Relaxed surfaces of YThB5 (P21/c)

Miller indices refer to the conventional cell with roughly a = 7.2 Å, b = 7.2 Å, c = 7.2 Å, beta = 103.0°. A slab's termination, or an adsorbate's site, needn't be the most stable one. Unless it was free, the lattice is the bulk crystal's, which may come from another functional.

A (100) slab (40 B, 8 Th and 8 Y atoms), relaxed in r2SCAN:
56
Lattice="7.1961 0 0 0 7.2341 0 0 0 28.6821" pbc="T T F"
B 3.542 2.464 7.892
B 0.056 6.081 7.892
Th 1.391 1.076 8.708
Th 2.207 4.693 8.708
Y 4.975 0.251 8.933
Y 5.819 3.868 8.933
B 3.632 2.467 9.5
B 7.162 6.084 9.5
B 0.655 3.133 10.732
B 2.943 6.75 10.732
B 6.929 0.11 10.791
B 3.317 1.229 10.776
B 6.549 1.819 10.754
B 4.84 2.2 10.788
B 2.352 2.759 10.761
B 3.866 3.727 10.791
B 0.281 4.846 10.776
B 4.245 5.436 10.754
B 5.954 5.817 10.788
B 1.246 6.376 10.761
B 3.566 2.479 12.077
B 0.032 6.096 12.077
Y 1.33 1.145 12.568
Y 2.268 4.762 12.568
Th 4.927 0.253 12.738
Th 5.867 3.87 12.738
B 3.487 2.453 13.757
B 0.111 6.07 13.757
B 3.709 1.299 14.925
B 7.085 4.916 14.925
Th 2.269 3.5 15.944
Th 1.329 7.117 15.944
Y 5.866 2.608 16.114
Y 4.928 6.225 16.114
B 3.63 1.274 16.605
B 7.165 4.891 16.605
B 3.331 0.026 17.891
B 4.844 0.993 17.921
B 2.356 1.553 17.894
B 0.647 1.933 17.928
B 3.879 2.524 17.906
B 0.267 3.643 17.891
B 5.95 4.61 17.921
B 1.242 5.17 17.894
B 2.951 5.55 17.928
B 6.915 6.141 17.906
B 6.541 0.62 17.95
B 4.253 4.237 17.95
B 3.564 1.285 19.182
B 0.034 4.903 19.182
Y 2.221 3.501 19.749
Y 1.377 7.118 19.749
Th 5.805 2.677 19.974
Th 4.989 6.294 19.974
B 3.654 1.288 20.79
B 7.14 4.905 20.79
